Relaxed structures from a DFT study of Se on Si's site at the stacking fault on (001) in TiSi2 (Fddd)

They can include metastable forms and reference structures, such as a clean host or a free molecule. Learned potentials proposed many of the starting structures, and made any amorphous part.

A guest at one site (SeSi71Ti36), relaxed in r2SCAN:
108
Lattice="7.1151 4.1322 0 -7.1573 4.1322 0 -1.1788 -2.0661 25.6527" pbc="T T T"
Si 1.163 0.673 1.021
Ti -1.196 2.066 1.024
Ti 3.561 2.066 1.024
Si -3.557 3.456 1.022
Si 1.201 3.456 1.021
Si 5.958 3.455 1.021
Si -1.237 4.805 1.021
Si 3.52 4.806 1.022
Ti 1.162 6.198 1.024
Ti -4.777 4.128 3.149
Ti -0.019 4.128 3.148
Ti 4.738 4.128 3.148
Si 0.02 1.387 3.152
Si -2.413 2.738 3.152
Si 2.344 2.738 3.152
Si -2.379 5.52 3.151
Si 2.378 5.52 3.153
Si -0.056 6.871 3.151
Ti 0.008 -0.003 5.281
Si -2.355 1.385 5.278
Si 2.404 1.384 5.278
Si -4.791 2.737 5.279
Si -0.028 2.736 5.275
Si 4.722 2.738 5.275
Ti -2.392 4.13 5.279
Ti 2.366 4.13 5.279
Si 0.005 5.517 5.275
Si -1.226 0.669 7.409
Ti -3.574 2.059 7.397
Ti 1.185 2.057 7.397
Si -1.164 3.44 7.401
Si -5.918 3.452 7.416
Si 3.597 3.453 7.409
Si -3.623 4.799 7.412
Si 1.135 4.804 7.408
Ti -1.214 6.193 7.387
Si 1.216 3.439 9.542
Si 5.974 3.434 9.539
Si -1.217 4.797 9.505
Si 1.163 0.68 9.559
Ti -1.185 2.059 9.56
Ti 3.565 2.062 9.556
Si -3.544 3.434 9.555
Si 3.517 4.813 9.551
Ti 1.173 6.19 9.565
Si -2.292 5.478 11.591
Si 0.028 1.326 11.707
Si -2.392 2.788 11.681
Si 2.339 2.849 11.689
Ti -4.764 4.127 11.71
Ti -0.012 4.13 11.671
Ti 4.746 4.108 11.68
Si 2.387 5.453 11.713
Si -0.053 6.938 11.693
Si -1.22 0.739 13.856
Ti -3.585 2.133 13.888
Ti 1.205 2.051 13.896
Si -6.045 3.313 13.87
Si -1.104 3.325 13.856
Si 3.566 3.533 13.863
Se -3.63 4.882 13.867
Si 1.131 4.867 13.86
Ti -1.267 6.182 13.873
Ti -0.015 0.006 16.009
Si -2.365 1.378 16.008
Si -4.86 2.724 16.036
Si -0.07 2.756 16.026
Si 4.693 2.786 16.028
Ti -2.422 4.13 15.977
Ti 2.336 4.125 16.011
Si -0.009 5.515 16.006
Si 2.317 1.447 16.138
Ti -2.381 0.008 18.173
Si -4.726 1.394 18.163
Si 0.021 1.391 18.16
Si -7.199 2.74 18.157
Si -2.443 2.745 18.153
Si 2.327 2.782 18.2
Ti -4.782 4.13 18.177
Ti -0.028 4.142 18.171
Si -2.373 5.529 18.151
Si -1.162 -0.671 20.29
Si -3.599 0.679 20.296
Si 1.158 0.68 20.292
Ti -5.964 2.067 20.289
Ti -1.208 2.069 20.286
Ti 3.555 2.066 20.295
Si -3.562 3.461 20.293
Si 1.18 3.465 20.301
Si -1.248 4.812 20.289
Si -1.219 0.677 22.416
Ti -3.578 2.069 22.421
Ti 1.179 2.069 22.42
Si -5.941 3.459 22.417
Si -1.183 3.459 22.416
Si 3.573 3.458 22.419
Si -3.62 4.808 22.421
Si 1.139 4.813 22.422
Ti -1.22 6.201 22.419
Ti -0.003 -0.001 24.544
Si -2.361 1.392 24.548
Si 2.396 1.391 24.548
Si -4.797 2.741 24.548
Si -0.04 2.741 24.547
Si 4.718 2.741 24.548
Ti -2.402 4.131 24.545
Ti 2.356 4.131 24.546
Si -0.005 5.523 24.548

A guest at one site (SeSi71Ti36), relaxed in r2SCAN:
108
Lattice="7.1151 4.1322 0 -7.1573 4.1322 0 -1.1788 -2.0661 25.6527" pbc="T T T"
Si 1.157 0.676 1.024
Ti -1.202 2.068 1.026
Ti 3.555 2.068 1.027
Si -3.564 3.458 1.024
Si 1.193 3.457 1.024
Si 5.952 3.458 1.025
Si -1.243 4.808 1.024
Si 3.514 4.808 1.025
Ti 1.155 6.2 1.027
Si 0.013 1.39 3.155
Si -2.42 2.739 3.155
Si 2.337 2.739 3.155
Ti -4.784 4.129 3.151
Ti -0.027 4.129 3.152
Ti 4.731 4.129 3.151
Si -2.387 5.522 3.155
Si 2.37 5.522 3.155
Si -0.063 6.871 3.155
Ti 0.001 -0.002 5.283
Si -2.362 1.386 5.279
Si 2.397 1.385 5.281
Si -4.797 2.739 5.281
Si -0.039 2.738 5.28
Si 4.718 2.739 5.28
Ti -2.399 4.13 5.283
Ti 2.358 4.13 5.283
Si -0.003 5.517 5.281
Si -1.231 0.67 7.412
Ti -3.58 2.059 7.398
Ti 1.178 2.06 7.398
Si -1.168 3.448 7.41
Si -5.925 3.453 7.413
Si 3.59 3.454 7.413
Si -3.631 4.801 7.413
Si 1.126 4.801 7.415
Ti -1.223 6.192 7.398
Si -3.546 3.434 9.549
Si 5.972 3.44 9.545
Si -1.234 4.806 9.542
Si 1.155 0.684 9.55
Ti -1.189 2.06 9.564
Ti 3.562 2.064 9.557
Si 1.218 3.435 9.552
Si 3.513 4.816 9.552
Ti 1.165 6.193 9.562
Si 0.03 1.321 11.708
Si -2.409 2.785 11.695
Si 2.345 2.799 11.706
Ti -4.777 4.119 11.672
Ti -0.009 4.125 11.679
Ti 4.745 4.126 11.678
Si -2.347 5.487 11.661
Si 2.38 5.451 11.701
Si -0.054 6.934 11.696
Si -3.517 4.836 13.728
Si -5.946 3.342 13.836
Si -1.184 3.384 13.843
Si 3.599 3.402 13.842
Si -1.208 0.727 13.859
Ti -3.57 2.068 13.875
Ti 1.185 2.056 13.911
Si 1.153 4.861 13.863
Ti -1.218 6.187 13.874
Ti 0.053 0.031 15.998
Si -2.346 1.378 16.012
Se 2.434 1.38 16.007
Si -4.83 2.631 16.003
Si -0.154 2.803 16.013
Si 4.814 2.821 16.007
Ti -2.433 4.149 15.989
Ti 2.358 4.088 16.013
Si 0.012 5.506 16.008
Si -7.202 2.749 18.144
Ti -4.785 4.141 18.143
Ti -2.393 0 18.17
Si -4.72 1.399 18.163
Si 0.007 1.411 18.174
Si -2.441 2.749 18.15
Ti -0.02 4.145 18.179
Si -2.324 5.548 18.168
Si 2.295 2.839 18.272
Si -1.162 -0.667 20.291
Si -3.6 0.681 20.296
Si 1.152 0.679 20.289
Ti -5.968 2.075 20.286
Ti -1.213 2.072 20.292
Ti 3.554 2.066 20.296
Si -3.566 3.47 20.286
Si 1.153 3.477 20.338
Si -1.252 4.808 20.3
Si -1.227 0.678 22.418
Ti -3.584 2.075 22.418
Ti 1.173 2.068 22.429
Si -5.946 3.463 22.418
Si -1.188 3.461 22.426
Si 3.566 3.46 22.421
Si -3.627 4.811 22.423
Si 1.134 4.825 22.429
Ti -1.226 6.204 22.422
Ti -0.009 0.001 24.546
Si -2.368 1.395 24.549
Ti -2.409 4.133 24.549
Ti 2.349 4.133 24.548
Si 2.391 1.394 24.554
Si -4.803 2.743 24.55
Si -0.047 2.743 24.553
Si 4.711 2.744 24.551
Si -0.015 5.528 24.554

A guest at one site (SeSi71Ti36), relaxed in r2SCAN:
108
Lattice="7.1151 4.1322 0 -7.1573 4.1322 0 -1.1788 -2.0661 25.6527" pbc="T T T"
Si 1.16 0.68 1.029
Ti -1.198 2.073 1.028
Ti 3.56 2.074 1.027
Si -3.559 3.463 1.026
Si 1.198 3.463 1.029
Si 5.956 3.464 1.026
Si -1.238 4.818 1.03
Si 3.518 4.814 1.025
Ti 1.16 6.207 1.03
Si 0.017 1.394 3.158
Si -2.416 2.743 3.156
Si 2.342 2.743 3.158
Ti -4.78 4.133 3.153
Ti -0.022 4.134 3.153
Ti 4.735 4.133 3.152
Si -2.384 5.526 3.157
Si 2.375 5.526 3.157
Si -0.059 6.876 3.158
Ti 0.005 0.002 5.285
Si -2.356 1.388 5.282
Si 2.401 1.389 5.282
Si -4.794 2.742 5.282
Si -0.036 2.742 5.282
Si 4.722 2.742 5.281
Ti -2.394 4.133 5.285
Ti 2.363 4.134 5.285
Si 0.001 5.521 5.282
Si -1.227 0.669 7.416
Ti -3.577 2.06 7.398
Ti 1.18 2.06 7.398
Si -5.923 3.454 7.416
Si -1.166 3.454 7.416
Si 3.592 3.453 7.415
Si -3.628 4.801 7.416
Si 1.13 4.801 7.416
Ti -1.219 6.193 7.398
Si 1.215 3.433 9.549
Si -1.242 4.818 9.55
Si 3.521 4.814 9.549
Si 1.159 0.685 9.553
Ti -1.19 2.061 9.564
Ti 3.567 2.061 9.561
Si -3.545 3.434 9.551
Si 5.972 3.433 9.552
Ti 1.167 6.194 9.562
Si 0.024 1.321 11.706
Si -2.411 2.795 11.697
Si 2.347 2.788 11.696
Ti -4.772 4.122 11.679
Ti -0.015 4.119 11.67
Ti 4.745 4.122 11.68
Si -2.378 5.453 11.7
Si 2.39 5.464 11.69
Si -0.051 6.925 11.701
Si -1.181 3.389 13.842
Si 3.571 3.388 13.845
Si 1.176 4.853 13.803
Si -1.206 0.728 13.859
Ti -3.569 2.058 13.876
Ti 1.187 2.058 13.882
Si -5.939 3.389 13.858
Si -3.61 4.863 13.851
Ti -1.219 6.196 13.873
Si 0.041 5.41 15.891
Ti 0.003 -0.016 16.028
Si -2.346 1.366 16.009
Si 2.416 1.365 16.013
Si -4.793 2.739 15.985
Si -0.06 2.747 15.997
Si 4.658 2.736 15.989
Ti -2.388 4.129 15.994
Ti 2.352 4.121 15.987
Si -4.624 1.351 18.145
Si -2.439 2.739 18.147
Si -2.475 5.466 18.15
Ti -2.349 -0.017 18.178
Si 0.043 1.511 18.153
Se -7.226 2.724 18.157
Si 2.32 2.738 18.152
Ti -4.839 4.101 18.169
Ti -0.025 4.172 18.158
Si -3.617 0.677 20.299
Si 1.152 0.711 20.31
Ti -5.966 2.077 20.26
Ti -1.214 2.07 20.297
Ti 3.558 2.079 20.29
Si -3.564 3.474 20.281
Si 1.191 3.472 20.284
Si -1.287 4.781 20.306
Si -1.243 -0.592 20.411
Ti -3.582 2.082 22.42
Ti 1.179 2.084 22.426
Si -5.937 3.469 22.418
Si -1.175 3.468 22.429
Si 3.573 3.463 22.424
Si -3.626 4.814 22.421
Si 1.129 4.822 22.416
Ti -1.221 6.204 22.428
Si -1.214 0.727 22.469
Ti -2.403 4.139 24.549
Ti 2.352 4.141 24.545
Ti 0 0.005 24.556
Si -2.376 1.406 24.562
Si 2.398 1.401 24.552
Si -4.802 2.75 24.55
Si -0.039 2.748 24.559
Si 4.719 2.75 24.554
Si -0.003 5.534 24.556

A guest at one site (SeSi71Ti36), relaxed in r2SCAN:
108
Lattice="7.1151 4.1322 0 -7.1573 4.1322 0 -1.1788 -2.0661 25.6527" pbc="T T T"
Si 1.152 0.68 1.028
Ti -1.2 2.081 1.034
Ti 3.557 2.07 1.036
Si -3.554 3.465 1.036
Si 1.195 3.46 1.032
Si 5.957 3.465 1.026
Si -1.25 4.82 1.022
Ti 1.153 6.212 1.026
Si 3.521 4.857 1.075
Si 0.017 1.399 3.16
Si -2.417 2.745 3.168
Si 2.341 2.748 3.163
Ti -4.783 4.137 3.156
Ti -0.027 4.138 3.152
Ti 4.736 4.136 3.162
Si -2.384 5.532 3.164
Si 2.359 5.536 3.171
Si -0.063 6.879 3.159
Ti 0.002 0.006 5.288
Si -2.359 1.392 5.289
Si 2.398 1.393 5.287
Si -0.04 2.747 5.285
Si 4.717 2.746 5.29
Si -4.797 2.751 5.29
Ti -2.398 4.139 5.291
Ti 2.359 4.138 5.289
Si -0.002 5.524 5.286
Si -1.23 0.674 7.422
Ti -3.58 2.066 7.404
Ti 1.177 2.065 7.402
Si -5.928 3.459 7.421
Si -1.169 3.459 7.421
Si 3.588 3.459 7.422
Si -3.631 4.806 7.421
Si 1.127 4.806 7.421
Ti -1.223 6.197 7.403
Si 1.157 0.69 9.556
Ti -1.193 2.066 9.568
Ti 3.565 2.066 9.568
Si -3.546 3.438 9.557
Si 1.212 3.438 9.556
Si 5.969 3.438 9.556
Si -1.242 4.822 9.557
Si 3.515 4.823 9.558
Ti 1.165 6.198 9.568
Si 0.023 1.33 11.706
Si -2.41 2.799 11.705
Si 2.347 2.8 11.705
Ti -4.773 4.128 11.681
Ti -0.015 4.128 11.681
Ti 4.742 4.128 11.682
Si -2.377 5.462 11.707
Si 2.38 5.461 11.708
Si -0.052 6.932 11.706
Si -1.207 0.732 13.85
Ti -3.575 2.067 13.88
Ti 1.184 2.066 13.879
Si -5.938 3.394 13.855
Si -1.181 3.393 13.854
Si 3.577 3.394 13.857
Si -3.613 4.867 13.85
Si 1.147 4.865 13.855
Ti -1.217 6.199 13.882
Ti 0.003 -0.004 15.995
Si -2.349 1.357 15.995
Si 2.413 1.372 16.002
Si -4.8 2.759 16.003
Si -0.045 2.76 15.998
Si 4.711 2.755 16.007
Ti -2.397 4.132 15.987
Ti 2.36 4.126 15.998
Si 0.013 5.506 16.006
Si -4.723 1.392 18.138
Si 0.04 1.397 18.134
Si -7.187 2.732 18.143
Si -2.386 2.72 18.092
Si 2.333 2.728 18.148
Si -2.359 5.525 18.144
Ti -2.368 -0.007 18.165
Ti -4.775 4.134 18.156
Ti -0.007 4.128 18.159
Si -3.527 3.349 20.162
Si -1.149 -0.686 20.29
Si -3.61 0.666 20.271
Si 1.11 0.653 20.264
Ti -5.947 2.062 20.278
Ti -1.205 2.054 20.271
Ti 3.562 2.054 20.309
Si 1.208 3.448 20.286
Si -1.219 4.792 20.261
Si -1.227 0.67 22.415
Ti 1.208 2.049 22.427
Ti -3.581 2.103 22.407
Si -6.04 3.401 22.413
Si -1.077 3.415 22.41
Si 3.589 3.573 22.417
Se -3.66 4.785 22.413
Si 1.13 4.804 22.411
Ti -1.279 6.166 22.417
Ti 0 0.011 24.548
Si -2.366 1.404 24.546
Ti -2.409 4.141 24.517
Si -0.008 5.539 24.542
Si -4.843 2.713 24.567
Si -0.057 2.739 24.56
Si 4.71 2.77 24.57
Ti 2.343 4.135 24.555
Si 2.317 1.473 24.67

A guest at one site (SeSi71Ti36), relaxed in r2SCAN:
108
Lattice="7.1151 4.1322 0 -7.1573 4.1322 0 -1.1788 -2.0661 25.6527" pbc="T T T"
Si 1.15 0.687 1.016
Ti -1.21 2.071 1.03
Ti 3.555 2.079 0.999
Si -3.549 3.47 1.036
Si 1.177 3.477 1.046
Si 6.005 3.483 1.043
Si -1.248 4.817 1.021
Ti 1.162 6.212 1.037
Si 3.487 4.916 1.146
Si 0.015 1.4 3.162
Si -2.419 2.743 3.166
Si 2.332 2.742 3.159
Ti -4.789 4.141 3.152
Ti -0.035 4.138 3.159
Ti 4.733 4.132 3.162
Si -2.389 5.536 3.156
Si 2.329 5.544 3.209
Si -0.069 6.871 3.17
Ti -0.004 0.005 5.29
Si -2.367 1.389 5.29
Si 2.393 1.393 5.287
Si -0.049 2.744 5.287
Si 4.709 2.745 5.291
Si -4.802 2.76 5.297
Ti -2.404 4.139 5.287
Ti 2.353 4.133 5.298
Si -0.007 5.521 5.295
Si -1.236 0.674 7.424
Ti -3.586 2.065 7.405
Ti 1.171 2.065 7.404
Si -5.937 3.461 7.427
Si -1.175 3.459 7.422
Si 3.584 3.459 7.427
Si -3.636 4.805 7.423
Si 1.121 4.806 7.426
Ti -1.229 6.197 7.406
Si 1.151 0.691 9.559
Ti -1.199 2.066 9.57
Ti 3.558 2.065 9.571
Si -3.553 3.437 9.558
Si 1.204 3.436 9.559
Si 5.962 3.438 9.559
Si -1.249 4.822 9.559
Si 3.509 4.823 9.56
Ti 1.157 6.198 9.571
Si 0.015 1.328 11.709
Si -2.416 2.799 11.708
Si 2.341 2.799 11.707
Ti -4.78 4.127 11.683
Ti -0.022 4.127 11.684
Ti 4.735 4.128 11.684
Si -2.384 5.461 11.71
Si 2.372 5.46 11.71
Si -0.06 6.932 11.708
Si -1.216 0.732 13.856
Ti -3.581 2.066 13.882
Ti 1.176 2.067 13.882
Si -5.945 3.394 13.857
Si -1.187 3.395 13.858
Si 3.571 3.394 13.857
Si -3.619 4.865 13.855
Si 1.139 4.865 13.856
Ti -1.223 6.198 13.883
Ti -0.004 -0.006 15.997
Si -2.355 1.366 16.002
Si 2.404 1.371 16.002
Si -4.809 2.757 16.004
Si -0.051 2.757 16.007
Si 4.706 2.756 16.007
Ti -2.404 4.128 15.996
Ti 2.353 4.127 15.994
Si 0.004 5.503 16.008
Si -4.727 1.39 18.136
Si 0.034 1.388 18.145
Si -7.189 2.733 18.144
Si -2.416 2.729 18.132
Si 2.326 2.733 18.14
Si -2.37 5.52 18.141
Ti -2.376 -0.004 18.162
Ti -4.779 4.131 18.154
Ti -0.016 4.127 18.166
Si -3.564 3.407 20.231
Si -1.152 -0.68 20.279
Si -3.604 0.671 20.271
Si 1.158 0.671 20.281
Ti -5.958 2.052 20.274
Ti -1.196 2.054 20.281
Ti 3.558 2.064 20.271
Si 1.208 3.446 20.285
Si -1.238 4.809 20.275
Si -3.536 4.727 22.287
Si -1.213 0.661 22.417
Ti -3.564 2.065 22.406
Ti 1.189 2.058 22.443
Si -5.932 3.431 22.389
Si -1.165 3.462 22.399
Si 3.622 3.488 22.392
Si 1.146 4.796 22.414
Ti -1.22 6.19 22.412
Ti 0.058 0.034 24.543
Si -2.35 1.396 24.549
Se 2.438 1.415 24.547
Si -4.811 2.628 24.543
Si -0.144 2.786 24.549
Si 4.819 2.8 24.546
Ti -2.429 4.151 24.533
Si 0.006 5.53 24.544
Ti 2.361 4.098 24.553
